Relaxed surfaces of MnYFeO4 (Pnma)

Miller indices refer to the conventional cell with roughly a = 11.0 Å, b = 6.5 Å, c = 5.2 Å. A slab's termination, or an adsorbate's site, needn't be the most stable one. Unless it was free, the lattice is the bulk crystal's, which may come from another functional.

A (100) slab (4 Fe, 4 Mn, 16 O and 4 Y atoms), relaxed in r2SCAN with the first 11 atoms held:
28
Lattice="5.1649 0 0 0 6.2894 0 0 0 26.242" pbc="T T F"
Y 5.138 1.572 11.41
O 3.923 3.294 12.138
O 3.923 6.14 12.138
O 1.525 4.717 13.013
Fe 4.843 4.717 13.012
O 1.263 1.572 13.229
Mn 2.582 0 13.942
Mn 2.582 3.145 13.942
O 3.902 4.717 14.656
Fe 0.322 1.572 14.873
O 3.64 1.572 14.872
O 0.901 1.572 7.728
Mn 5.047 0.035 8.54
Mn 5.047 3.11 8.54
O 4.037 4.717 9.016
Fe 2.107 1.572 9.164
O 3.932 1.572 9.404
O 1.307 0.128 10.148
O 1.307 3.017 10.148
Y 2.649 4.717 10.806
O 1.227 0.169 15.758
O 1.227 2.975 15.758
Y 0.049 4.717 16.583
Y 2.687 1.572 16.875
O 3.726 3.299 17.66
O 3.726 6.135 17.66
O 1.15 4.717 18.487
Fe 2.889 4.717 18.473
